Relaxed structures from a DFT study of Hf(NH)I2 adsorbed on Hf/N-terminated HfN(100)

They can include metastable forms and reference structures, such as a clean host or a free molecule. Learned potentials proposed many of the starting structures, and made any amorphous part.

A slab (HHf41I2N41, net moment 0.8 μB), relaxed in rev-vdW-DF2 with the first 40 atoms held:
85
Lattice="10.1277 0 0 0 10.1277 0 0 0 22.5" pbc="T T F"
N 0.01 0 6
Hf 5.074 0 6
N 3.048 1.013 6
Hf 8.112 1.013 6
Hf 1.023 2.026 6
N 6.087 2.026 6
Hf 4.061 3.038 6
N 9.125 3.038 6
N 2.035 4.051 6
Hf 7.099 4.051 6
Hf 0.01 5.064 6
N 5.074 5.064 6
Hf 3.048 6.077 6
N 8.112 6.077 6
N 1.023 7.089 6
Hf 6.087 7.089 6
N 4.061 8.102 6
Hf 9.125 8.102 6
Hf 2.035 9.115 6
N 7.099 9.115 6
Hf 0.01 0 8.265
N 5.074 0 8.265
Hf 3.048 1.013 8.265
N 8.112 1.013 8.265
N 1.023 2.026 8.265
Hf 6.087 2.026 8.265
N 4.061 3.038 8.265
Hf 9.125 3.038 8.265
Hf 2.035 4.051 8.265
N 7.099 4.051 8.265
N 0.01 5.064 8.265
Hf 5.074 5.064 8.265
N 3.048 6.077 8.265
Hf 8.112 6.077 8.265
Hf 1.023 7.089 8.265
N 6.087 7.089 8.265
Hf 4.061 8.102 8.265
N 9.125 8.102 8.265
N 2.035 9.115 8.265
Hf 7.099 9.115 8.265
Hf 8.115 1.012 10.51
Hf 1.032 2.031 10.518
Hf 4.051 3.067 10.517
Hf 7.083 4.065 10.518
Hf 0.04 5.079 10.514
Hf 6.056 7.08 10.525
Hf 9.144 8.089 10.523
Hf 2.04 9.078 10.524
Hf 5.061 10.109 10.518
N 3.05 1.009 10.567
N 6.082 2.02 10.561
N 9.124 3.047 10.561
N 2.038 4.058 10.574
N 5.066 5.069 10.562
N 8.111 6.078 10.563
N 1.018 7.087 10.574
N 4.057 8.101 10.557
N 7.101 9.112 10.565
N 0.014 10.124 10.563
Hf 3.046 6.088 10.667
Hf 0.005 0.021 12.704
Hf 3.052 1.006 12.706
Hf 6.087 2.023 12.705
Hf 9.11 3.032 12.699
Hf 8.102 6.071 12.701
Hf 7.109 9.12 12.708
N 5.093 0.042 12.783
N 8.108 1.012 12.84
N 1.016 2.01 12.847
N 4.065 3.011 12.779
Hf 2.012 3.974 12.799
N 7.137 4.037 12.795
Hf 5.129 5.021 12.814
N 10.112 5.04 12.761
N 6.109 7.094 12.797
N 9.103 8.113 12.836
Hf 4.109 8.164 12.815
N 2.024 9.137 12.779
N 3.04 6.088 12.902
Hf 0.955 7.119 12.937
Hf 2.966 6.097 14.997
N 1.151 6.858 15.052
H 0.441 7.112 15.742
I 5.324 4.564 15.816
I 4.371 8.543 15.778

A slab (HHf41I2N41), relaxed in rev-vdW-DF2 with the first 40 atoms held:
85
Lattice="10.1277 0 0 0 10.1277 0 0 0 22.5" pbc="T T F"
N 0.01 0 6
Hf 5.074 0 6
N 3.048 1.013 6
Hf 8.112 1.013 6
Hf 1.023 2.026 6
N 6.087 2.026 6
Hf 4.061 3.038 6
N 9.125 3.038 6
N 2.035 4.051 6
Hf 7.099 4.051 6
Hf 0.01 5.064 6
N 5.074 5.064 6
Hf 3.048 6.077 6
N 8.112 6.077 6
N 1.023 7.089 6
Hf 6.087 7.089 6
N 4.061 8.102 6
Hf 9.125 8.102 6
Hf 2.035 9.115 6
N 7.099 9.115 6
Hf 0.01 0 8.265
N 5.074 0 8.265
Hf 3.048 1.013 8.265
N 8.112 1.013 8.265
N 1.023 2.026 8.265
Hf 6.087 2.026 8.265
N 4.061 3.038 8.265
Hf 9.125 3.038 8.265
Hf 2.035 4.051 8.265
N 7.099 4.051 8.265
N 0.01 5.064 8.265
Hf 5.074 5.064 8.265
N 3.048 6.077 8.265
Hf 8.112 6.077 8.265
Hf 1.023 7.089 8.265
N 6.087 7.089 8.265
Hf 4.061 8.102 8.265
N 9.125 8.102 8.265
N 2.035 9.115 8.265
Hf 7.099 9.115 8.265
Hf 8.122 0.98 10.521
Hf 1.008 2.003 10.515
Hf 4.059 3.037 10.514
Hf 7.105 4.053 10.512
Hf 0.009 5.084 10.519
Hf 3.032 6.082 10.518
Hf 6.109 7.1 10.516
Hf 2.002 9.106 10.521
Hf 5.085 10.117 10.521
N 0.012 0.01 10.563
N 3.047 1.006 10.562
N 6.092 2.022 10.561
N 9.125 3.034 10.565
N 2.032 4.042 10.559
N 5.073 5.07 10.56
N 8.119 6.085 10.585
N 1.02 7.094 10.561
N 4.053 8.099 10.564
N 7.104 9.11 10.564
Hf 9.135 8.117 10.673
Hf 3.062 1.016 12.7
Hf 6.081 2.036 12.702
Hf 9.121 3.04 12.703
Hf 2.038 4.039 12.702
Hf 5.063 5.054 12.704
Hf 4.062 8.097 12.703
N 5.039 0.015 12.804
N 8.091 1.028 12.781
N 1.03 2.038 12.814
N 4.058 3.034 12.847
N 7.094 4.036 12.846
N 0.01 5.028 12.791
Hf 8.086 6.021 12.778
N 3.082 6.058 12.803
Hf 1.075 7.02 12.8
N 6.066 7.064 12.785
N 2.061 9.111 12.781
Hf 7.015 9.115 12.8
Hf 0.029 0.039 12.932
N 9.133 8.117 12.908
Hf 9.152 8.151 15.046
N 10.032 9.918 15.009
H 0.17 0.348 15.825
I 1.204 6.55 15.861
I 6.561 8.912 15.866

A slab (HHf41I2N41), relaxed in rev-vdW-DF2 with the first 40 atoms held:
85
Lattice="10.1277 0 0 0 10.1277 0 0 0 22.5" pbc="T T F"
N 0.01 0 6
Hf 5.074 0 6
N 3.048 1.013 6
Hf 8.112 1.013 6
Hf 1.023 2.026 6
N 6.087 2.026 6
Hf 4.061 3.038 6
N 9.125 3.038 6
N 2.035 4.051 6
Hf 7.099 4.051 6
Hf 0.01 5.064 6
N 5.074 5.064 6
Hf 3.048 6.077 6
N 8.112 6.077 6
N 1.023 7.089 6
Hf 6.087 7.089 6
N 4.061 8.102 6
Hf 9.125 8.102 6
Hf 2.035 9.115 6
N 7.099 9.115 6
Hf 0.01 0 8.265
N 5.074 0 8.265
Hf 3.048 1.013 8.265
N 8.112 1.013 8.265
N 1.023 2.026 8.265
Hf 6.087 2.026 8.265
N 4.061 3.038 8.265
Hf 9.125 3.038 8.265
Hf 2.035 4.051 8.265
N 7.099 4.051 8.265
N 0.01 5.064 8.265
Hf 5.074 5.064 8.265
N 3.048 6.077 8.265
Hf 8.112 6.077 8.265
Hf 1.023 7.089 8.265
N 6.087 7.089 8.265
Hf 4.061 8.102 8.265
N 9.125 8.102 8.265
N 2.035 9.115 8.265
Hf 7.099 9.115 8.265
Hf 5.101 0.011 10.516
Hf 0.986 2.021 10.524
Hf 4.069 3.028 10.519
Hf 7.113 4.02 10.514
Hf 10.124 5.045 10.524
Hf 3.047 6.074 10.508
Hf 6.1 7.106 10.518
Hf 9.114 8.134 10.525
Hf 2.016 9.129 10.518
N 0.007 0.005 10.556
N 3.044 1.011 10.567
N 6.094 2.023 10.58
N 9.122 3.044 10.575
N 2.032 4.047 10.563
N 5.082 5.066 10.564
N 8.114 6.079 10.564
N 1.02 7.087 10.565
N 4.054 8.106 10.562
N 7.103 9.124 10.563
Hf 8.12 1.018 10.668
Hf 3.04 1.009 12.708
Hf 2.056 4.056 12.705
Hf 5.067 5.079 12.703
Hf 8.104 6.088 12.702
Hf 1.026 7.081 12.709
Hf 4.056 8.103 12.706
N 1.043 2.037 12.779
Hf 6 2.05 12.812
N 7.074 4.08 12.759
N 0.018 5.087 12.836
N 3.046 6.081 12.837
N 6.071 7.053 12.792
N 9.127 8.081 12.794
N 2.076 9.097 12.784
Hf 7.052 9.063 12.817
Hf 0.073 10.076 12.812
N 5.043 10.124 12.775
N 8.13 1.021 12.902
N 4.042 3.047 12.851
Hf 9.153 3.107 12.94
Hf 8.103 1.103 14.992
N 8.884 2.91 15.05
H 9.143 3.611 15.747
I 6.595 8.851 15.811
I 0.427 9.794 15.766
